Relaxed structures: ZnGa4P4S

Biaxial strain was applied to ZnGa4P4S in the (11-20) plane. Positive strain is tensile. Indices refer to the conventional cell of the ordered crystal (R3m). The atoms and the rest of the lattice relaxed, so that the only stress is the imposed one.

ZnGa4P4S (R3m), relaxed in vdW-DF2 (VASP):
{"group": "R3m", "cell": {"a": 3.974, "c": 48.747}, "sites": [["Ga", "3a", 0, 0, 0.1979], ["Ga", "3a", 0, 0, 0.3976], ["Ga", "3a", 0, 0, 0.5977], ["Ga", "3a", 0, 0, 0.7977], ["P", "3a", 0, 0, 0.0479], ["P", "3a", 0, 0, 0.2483], ["P", "3a", 0, 0, 0.448], ["P", "3a", 0, 0, 0.8481], ["S", "3a", 0, 0, 0.6468], ["Zn", "3a", 0, 0, 0.9991]]}

ZnGa4P4S (R3m), +0.5% biaxial strain in the (11-20) plane, relaxed in r2SCAN (our DFT code):
{"group": "Cm", "cell": {"a": 6.698, "b": 3.838, "c": 15.963, "beta": 98.04}, "sites": [["Ga", "2a", 0.0974, 0.5, 0.7934], ["Ga", "2a", 0.1976, 0, 0.5938], ["Ga", "2a", 0.2975, 0.5, 0.3934], ["Ga", "2a", 0.3974, 0, 0.1931], ["P", "2a", 0.0482, 0, 0.1435], ["P", "2a", 0.2486, 0, 0.7449], ["P", "2a", 0.3484, 0.5, 0.5444], ["P", "2a", 0.4483, 0, 0.3441], ["S", "2a", 0.1472, 0.5, 0.9403], ["Zn", "2a", 0.4986, 0.5, 0.9966]]}

ZnGa4P4S (R3m), +0.5% biaxial strain in the (11-20) plane, relaxed in PBEsol (our DFT code):
{"group": "Cm", "cell": {"a": 6.679, "b": 3.826, "c": 15.907, "beta": 98.04}, "sites": [["Ga", "2a", 0.0976, 0.5, 0.7939], ["Ga", "2a", 0.1976, 0, 0.594], ["Ga", "2a", 0.2974, 0.5, 0.3933], ["Ga", "2a", 0.3973, 0, 0.1928], ["P", "2a", 0.0481, 0, 0.143], ["P", "2a", 0.2487, 0, 0.7451], ["P", "2a", 0.3484, 0.5, 0.5444], ["P", "2a", 0.4483, 0, 0.3438], ["S", "2a", 0.1475, 0.5, 0.9411], ["Zn", "2a", 0.4984, 0.5, 0.9961]]}

ZnGa4P4S (R3m), +0.5% biaxial strain in the (11-20) plane, relaxed in vdW-DF2 (VASP):
{"group": "Cm", "cell": {"a": 6.916, "b": 3.965, "c": 16.489, "beta": 98.04}, "sites": [["Ga", "2a", 0.0973, 0.5, 0.7932], ["Ga", "2a", 0.1976, 0, 0.5938], ["Ga", "2a", 0.2976, 0.5, 0.3933], ["Ga", "2a", 0.3976, 0, 0.193], ["P", "2a", 0.0483, 0, 0.1438], ["P", "2a", 0.2483, 0, 0.7448], ["P", "2a", 0.3483, 0.5, 0.5443], ["P", "2a", 0.4483, 0, 0.3439], ["S", "2a", 0.147, 0.5, 0.9402], ["Zn", "2a", 0.499, 0.5, 0.9974]]}

ZnGa4P4S (R3m), +1% biaxial strain in the (11-20) plane, relaxed in r2SCAN (our DFT code):
{"group": "Cm", "cell": {"a": 6.731, "b": 3.828, "c": 16.043, "beta": 98.04}, "sites": [["Ga", "2a", 0.0971, 0.5, 0.7935], ["Ga", "2a", 0.1972, 0, 0.5939], ["Ga", "2a", 0.2972, 0.5, 0.3935], ["Ga", "2a", 0.3972, 0, 0.1933], ["P", "2a", 0.0486, 0, 0.1435], ["P", "2a", 0.2488, 0, 0.7448], ["P", "2a", 0.3487, 0.5, 0.5443], ["P", "2a", 0.4486, 0, 0.344], ["S", "2a", 0.1475, 0.5, 0.9401], ["Zn", "2a", 0.4984, 0.5, 0.9968]]}

ZnGa4P4S (R3m), +1% biaxial strain in the (11-20) plane, relaxed in PBEsol (our DFT code):
{"group": "Cm", "cell": {"a": 6.712, "b": 3.816, "c": 15.986, "beta": 98.04}, "sites": [["Ga", "2a", 0.0972, 0.5, 0.7939], ["Ga", "2a", 0.1972, 0, 0.5941], ["Ga", "2a", 0.297, 0.5, 0.3934], ["Ga", "2a", 0.397, 0, 0.1929], ["P", "2a", 0.0484, 0, 0.143], ["P", "2a", 0.249, 0, 0.745], ["P", "2a", 0.3487, 0.5, 0.5443], ["P", "2a", 0.4486, 0, 0.3437], ["S", "2a", 0.1478, 0.5, 0.9409], ["Zn", "2a", 0.4982, 0.5, 0.9963]]}

ZnGa4P4S (R3m), +1% biaxial strain in the (11-20) plane, relaxed in vdW-DF2 (VASP):
{"group": "Cm", "cell": {"a": 6.95, "b": 3.957, "c": 16.571, "beta": 98.04}, "sites": [["Ga", "2a", 0.097, 0.5, 0.7932], ["Ga", "2a", 0.1973, 0, 0.5938], ["Ga", "2a", 0.2973, 0.5, 0.3934], ["Ga", "2a", 0.3974, 0, 0.1931], ["P", "2a", 0.0485, 0, 0.1437], ["P", "2a", 0.2485, 0, 0.7447], ["P", "2a", 0.3484, 0.5, 0.5442], ["P", "2a", 0.4484, 0, 0.3439], ["S", "2a", 0.1473, 0.5, 0.9401], ["Zn", "2a", 0.499, 0.5, 0.9975]]}

ZnGa4P4S (R3m), +1.5% biaxial strain in the (11-20) plane, relaxed in r2SCAN (our DFT code):
{"group": "Cm", "cell": {"a": 6.764, "b": 3.819, "c": 16.122, "beta": 98.04}, "sites": [["Ga", "2a", 0.0967, 0.5, 0.7935], ["Ga", "2a", 0.1969, 0, 0.594], ["Ga", "2a", 0.2969, 0.5, 0.3936], ["Ga", "2a", 0.397, 0, 0.1934], ["P", "2a", 0.0489, 0, 0.1435], ["P", "2a", 0.249, 0, 0.7447], ["P", "2a", 0.3489, 0.5, 0.5442], ["P", "2a", 0.4489, 0, 0.3439], ["S", "2a", 0.1477, 0.5, 0.9399], ["Zn", "2a", 0.4983, 0.5, 0.9969]]}

ZnGa4P4S (R3m), +1.5% biaxial strain in the (11-20) plane, relaxed in PBEsol (our DFT code):
{"group": "Cm", "cell": {"a": 6.745, "b": 3.806, "c": 16.065, "beta": 98.04}, "sites": [["Ga", "2a", 0.0969, 0.5, 0.794], ["Ga", "2a", 0.1969, 0, 0.5942], ["Ga", "2a", 0.2967, 0.5, 0.3935], ["Ga", "2a", 0.3968, 0, 0.1931], ["P", "2a", 0.0487, 0, 0.1429], ["P", "2a", 0.2492, 0, 0.7449], ["P", "2a", 0.349, 0.5, 0.5442], ["P", "2a", 0.4488, 0, 0.3436], ["S", "2a", 0.1481, 0.5, 0.9408], ["Zn", "2a", 0.498, 0.5, 0.9965]]}

ZnGa4P4S (R3m), +1.5% biaxial strain in the (11-20) plane, relaxed in vdW-DF2 (VASP):
{"group": "Cm", "cell": {"a": 6.985, "b": 3.949, "c": 16.654, "beta": 98.04}, "sites": [["Ga", "2a", 0.0966, 0.5, 0.7933], ["Ga", "2a", 0.1969, 0, 0.5938], ["Ga", "2a", 0.2972, 0.5, 0.3934], ["Ga", "2a", 0.3974, 0, 0.1931], ["P", "2a", 0.0489, 0, 0.1437], ["P", "2a", 0.2485, 0, 0.7447], ["P", "2a", 0.3484, 0.5, 0.5441], ["P", "2a", 0.4487, 0, 0.3438], ["S", "2a", 0.1476, 0.5, 0.9399], ["Zn", "2a", 0.4991, 0.5, 0.9977]]}

ZnGa4P4S (R3m), +1.5% biaxial strain in the (11-20) plane, other dimensions held, relaxed in r2SCAN (our DFT code):
{"group": "Cm", "cell": {"a": 6.764, "b": 3.848, "c": 16.122, "beta": 98.04}, "sites": [["Ga", "2a", 0.0971, 0.5, 0.7934], ["Ga", "2a", 0.1973, 0, 0.5939], ["Ga", "2a", 0.2972, 0.5, 0.3935], ["Ga", "2a", 0.3973, 0, 0.1933], ["P", "2a", 0.0486, 0, 0.1436], ["P", "2a", 0.2488, 0, 0.7448], ["P", "2a", 0.3486, 0.5, 0.5443], ["P", "2a", 0.4486, 0, 0.344], ["S", "2a", 0.1474, 0.5, 0.94], ["Zn", "2a", 0.4985, 0.5, 0.9968]]}

ZnGa4P4S (R3m), +1.5% biaxial strain in the (11-20) plane, other dimensions held, relaxed in PBEsol (our DFT code):
{"group": "Cm", "cell": {"a": 6.745, "b": 3.837, "c": 16.065, "beta": 98.04}, "sites": [["Ga", "2a", 0.0972, 0.5, 0.7939], ["Ga", "2a", 0.1973, 0, 0.594], ["Ga", "2a", 0.2971, 0.5, 0.3934], ["Ga", "2a", 0.3971, 0, 0.1929], ["P", "2a", 0.0484, 0, 0.1431], ["P", "2a", 0.2489, 0, 0.745], ["P", "2a", 0.3487, 0.5, 0.5443], ["P", "2a", 0.4485, 0, 0.3437], ["S", "2a", 0.1477, 0.5, 0.9408], ["Zn", "2a", 0.4983, 0.5, 0.9964]]}

ZnGa4P4S (R3m), +1.5% biaxial strain in the (11-20) plane, other dimensions held, relaxed in vdW-DF2 (VASP):
{"group": "Cm", "cell": {"a": 6.985, "b": 3.973, "c": 16.654, "beta": 98.04}, "sites": [["Ga", "2a", 0.097, 0.5, 0.7933], ["Ga", "2a", 0.1973, 0, 0.5938], ["Ga", "2a", 0.2972, 0.5, 0.3933], ["Ga", "2a", 0.3974, 0, 0.1931], ["P", "2a", 0.0485, 0, 0.1437], ["P", "2a", 0.2485, 0, 0.7448], ["P", "2a", 0.3484, 0.5, 0.5442], ["P", "2a", 0.4484, 0, 0.3439], ["S", "2a", 0.1473, 0.5, 0.94], ["Zn", "2a", 0.4992, 0.5, 0.9976]]}
